Relaxed structures: P63/mmc Nb2GaC(0001) on F-43m CdS(111)A

7 cells of Nb2GaC(0001) on 4 of CdS(111)A, with [41-50] along [10-1]; the film is strained by +0.2% and +0.2% in the plane and −0.1% along its normal. The learned potential PET-MAD placed the film on the substrate, for up to three pairs of terminations. DFT then relaxed up to 6 Å on each side of the interface, with the rest of the substrate held and the rest of the film rigid, and the same atoms of each slab alone.

The interface (14 C, 28 Cd, 14 Ga, 28 Nb and 28 S atoms), relaxed in r2SCAN+rVV10:
112
Lattice="8.2902 0 0 -4.1451 7.1795 0 0 0 48" pbc="T T F"
Cd 2.061 1.176 6.735
S 2.071 5.981 7.551
S 0.082 2.338 7.721
S 4.052 2.338 7.701
S -2.072 6.07 7.73
Cd 6.21 3.574 8.352
Cd 2.069 3.78 8.657
Cd 0.167 7.077 8.663
Cd 3.975 7.074 8.669
S 6.218 3.588 10.964
S 2.072 3.595 11.166
S 0.005 7.177 11.17
S 4.141 7.179 11.174
Cd 2.072 1.197 11.949
Cd 6.218 1.197 11.949
Cd 0 4.786 11.949
Cd 4.145 4.786 11.949
S 2.072 1.197 14.487
S 6.218 1.197 14.487
S 0 4.786 14.487
S 4.145 4.786 14.487
Cd 0 2.393 15.333
Cd 4.145 2.393 15.333
Cd -2.073 5.983 15.333
Cd 2.072 5.983 15.333
S 0 2.393 17.871
S 4.145 2.393 17.871
S -2.073 5.983 17.871
S 2.072 5.983 17.871
Cd 0 0 18.718
Cd 4.145 0 18.718
Cd -2.073 3.59 18.718
Cd 2.072 3.59 18.718
S 0 0 21.256
S 4.145 0 21.256
S -2.073 3.59 21.256
S 2.072 3.59 21.256
Cd 2.072 1.197 22.102
Cd 6.218 1.197 22.102
Cd 0 4.786 22.102
Cd 4.145 4.786 22.102
S 2.016 1.21 24.618
S 4.047 4.711 24.608
S 0.021 4.778 24.64
S 6.23 1.353 24.657
Cd -2.145 5.9 25.435
Cd 4.058 2.347 25.528
Cd 2.056 6.041 25.514
Cd 0.051 2.444 25.645
Cd 4.337 5.886 27.666
Cd -1.002 6.772 27.736
Cd 5.989 0.512 27.752
S 0.679 1.561 28.307
S 3.719 2.64 28.283
S -1.655 3.687 28.357
S 1.327 4.736 28.365
Nb 1.917 2.975 29.994
Nb 4.273 0.984 30.115
Nb -1.024 1.969 30.091
Nb 4.886 3.977 30.062
Nb -0.42 5.011 30.093
Nb 2.488 6.039 30.13
Nb -2.844 7.13 30.14
C 7.843 0.248 31.324
C 2.506 1.263 31.306
C 5.467 2.323 31.309
C 0.131 3.333 31.298
C 3.098 4.366 31.3
C -2.238 5.394 31.297
C 0.742 6.429 31.306
Nb 6.071 0.613 32.5
Nb 0.741 1.645 32.499
Nb 3.67 2.663 32.495
Nb -1.645 3.677 32.508
Nb 1.329 4.686 32.502
Nb 4.297 5.717 32.504
Nb -1.024 6.737 32.501
Ga 4.28 0.942 34.676
Ga -1.049 1.968 34.676
Ga 1.911 2.993 34.676
Ga 4.872 4.019 34.676
Ga -0.457 5.045 34.676
Ga 2.503 6.07 34.676
Ga -2.826 7.096 34.676
Nb 6.055 0.597 36.834
Nb 0.725 1.623 36.834
Nb 3.686 2.648 36.834
Nb -1.643 3.674 36.834
Nb 1.317 4.7 36.834
Nb 4.278 5.725 36.834
Nb -1.051 6.751 36.834
C 7.831 0.254 38.055
C 2.502 1.28 38.055
C 5.462 2.305 38.055
C 0.133 3.331 38.055
C 3.094 4.357 38.055
C -2.236 5.382 38.055
C 0.725 6.408 38.055
Nb 4.279 0.94 39.277
Nb -1.05 1.965 39.277
Nb 1.911 2.991 39.277
Nb 4.872 4.016 39.277
Nb -0.458 5.042 39.277
Nb 2.503 6.068 39.277
Nb -2.826 7.093 39.277
Ga 6.062 0.603 41.376
Ga 0.733 1.629 41.376
Ga 3.694 2.655 41.376
Ga -1.636 3.68 41.376
Ga 1.325 4.706 41.376
Ga 4.286 5.732 41.376
Ga -1.043 6.757 41.376

The strained slab of P63/mmc Nb2GaC(0001) alone (14 C, 14 Ga and 28 Nb atoms), relaxed in r2SCAN+rVV10:
56
Lattice="8.2902 0 0 -4.1451 7.1795 0 0 0 25.6" pbc="T T F"
Nb 4.269 0.974 7.162
Nb -1.061 1.999 7.162
Nb 1.9 3.025 7.162
Nb 4.861 4.051 7.162
Nb -0.469 5.076 7.162
Nb 2.492 6.102 7.162
Nb -2.838 7.128 7.162
C 7.833 0.285 8.304
C 2.504 1.311 8.304
C 5.465 2.337 8.304
C 0.135 3.362 8.304
C 3.096 4.388 8.304
C -2.233 5.413 8.304
C 0.728 6.439 8.304
Nb 6.069 0.622 9.542
Nb 0.74 1.647 9.542
Nb 3.701 2.673 9.542
Nb -1.629 3.699 9.542
Nb 1.332 4.724 9.542
Nb 4.293 5.75 9.542
Nb -1.037 6.776 9.542
Ga 4.281 0.969 11.714
Ga -1.049 1.994 11.714
Ga 1.912 3.02 11.714
Ga 4.873 4.045 11.714
Ga -0.457 5.071 11.714
Ga 2.504 6.097 11.714
Ga -2.825 7.122 11.714
Nb 6.055 0.624 13.873
Nb 0.726 1.649 13.873
Nb 3.686 2.675 13.873
Nb -1.643 3.7 13.873
Nb 1.318 4.726 13.873
Nb 4.279 5.752 13.873
Nb -1.051 6.777 13.873
C 7.832 0.281 15.094
C 2.502 1.306 15.094
C 5.463 2.332 15.094
C 0.134 3.357 15.094
C 3.094 4.383 15.094
C -2.235 5.409 15.094
C 0.726 6.434 15.094
Nb 4.28 0.966 16.316
Nb -1.049 1.992 16.316
Nb 1.911 3.017 16.316
Nb 4.872 4.043 16.316
Nb -0.457 5.069 16.316
Nb 2.504 6.094 16.316
Nb -2.826 7.12 16.316
Ga 6.063 0.63 18.415
Ga 0.734 1.655 18.415
Ga 3.694 2.681 18.415
Ga -1.635 3.707 18.415
Ga 1.326 4.732 18.415
Ga 4.287 5.758 18.415
Ga -1.043 6.784 18.415

The interface (14 C, 28 Cd, 14 Ga, 28 Nb and 28 S atoms), relaxed in r2SCAN+rVV10:
112
Lattice="8.2902 0 0 -4.1451 7.1795 0 0 0 50.4" pbc="T T F"
S 4.142 2.344 7.442
S -2.031 6.013 7.445
S 2.023 6.007 7.443
Cd 4.143 0.003 8.396
Cd 2.458 3.814 8.438
Cd 5.827 3.816 8.432
Cd 4.139 6.735 8.434
S -0.002 0.014 10.925
S -2.066 3.585 10.925
S 2.059 3.585 10.928
S 4.142 0 10.961
Cd 2.086 1.189 11.767
Cd 6.199 1.188 11.766
Cd -0.005 4.804 11.767
Cd 4.142 4.788 11.786
S 2.072 1.197 14.309
S 6.218 1.197 14.309
S 0 4.786 14.309
S 4.145 4.786 14.309
Cd 0 2.393 15.155
Cd 4.145 2.393 15.155
Cd -2.073 5.983 15.155
Cd 2.072 5.983 15.155
S 0 2.393 17.693
S 4.145 2.393 17.693
S -2.073 5.983 17.693
S 2.072 5.983 17.693
Cd 0 0 18.539
Cd 4.145 0 18.539
Cd -2.073 3.59 18.539
Cd 2.072 3.59 18.539
S 0 0 21.078
S 4.145 0 21.078
S -2.073 3.59 21.078
S 2.072 3.59 21.078
Cd 2.072 1.197 21.924
Cd 6.218 1.197 21.924
Cd 0 4.786 21.924
Cd 4.145 4.786 21.924
S 2.072 1.197 24.462
S 6.218 1.197 24.462
S 0 4.786 24.462
S 4.145 4.786 24.462
Cd 2.076 6.004 25.249
Cd -0.026 2.384 25.291
Cd 4.17 2.383 25.291
Cd -2.064 5.977 25.392
S -0.25 2.299 27.816
S 4.329 2.42 27.806
S 2.059 5.907 27.796
S -2.004 6.115 27.932
Cd 2.004 3.42 27.969
Cd 4.326 0.005 29.007
Cd -2.032 3.807 29.035
Cd 4.04 6.984 29.015
S 2.079 1.747 30.068
Nb 3.915 1.407 31.705
Nb 6.873 2.437 31.675
Nb 1.578 3.456 31.714
Nb 4.544 4.525 31.676
Nb -0.805 5.457 31.659
Nb 2.17 6.528 31.657
Nb 0.935 0.381 31.751
C 2.74 0.028 32.848
C 5.723 1.053 32.856
C 0.354 2.109 32.879
C 3.333 3.14 32.864
C -2.018 4.14 32.867
C 0.927 5.217 32.859
C 3.887 6.163 32.899
Nb 7.451 0.723 34.101
Nb 2.128 1.766 34.108
Nb 5.089 2.773 34.086
Nb -0.239 3.824 34.083
Nb 2.7 4.839 34.09
Nb -2.617 5.854 34.091
Nb 0.347 6.9 34.084
Ga 0.953 0.387 36.259
Ga 3.914 1.412 36.259
Ga 6.875 2.438 36.259
Ga 1.546 3.464 36.259
Ga 4.506 4.489 36.259
Ga -0.823 5.515 36.259
Ga 2.138 6.54 36.259
Nb 7.463 0.729 38.417
Nb 2.134 1.754 38.417
Nb 5.095 2.78 38.417
Nb -0.235 3.805 38.417
Nb 2.726 4.831 38.417
Nb -2.603 5.857 38.417
Nb 0.357 6.882 38.417
C 2.725 0.044 39.639
C 5.686 1.07 39.639
C 0.357 2.095 39.639
C 3.317 3.121 39.639
C -2.012 4.147 39.639
C 0.949 5.172 39.639
C 3.909 6.198 39.639
Nb 0.951 0.386 40.861
Nb 3.912 1.411 40.861
Nb 6.872 2.437 40.861
Nb 1.543 3.463 40.861
Nb 4.504 4.488 40.861
Nb -0.826 5.514 40.861
Nb 2.135 6.54 40.861
Ga 7.473 0.725 42.96
Ga 2.143 1.75 42.96
Ga 5.104 2.776 42.96
Ga -0.225 3.802 42.96
Ga 2.735 4.827 42.96
Ga -2.594 5.853 42.96
Ga 0.367 6.879 42.96
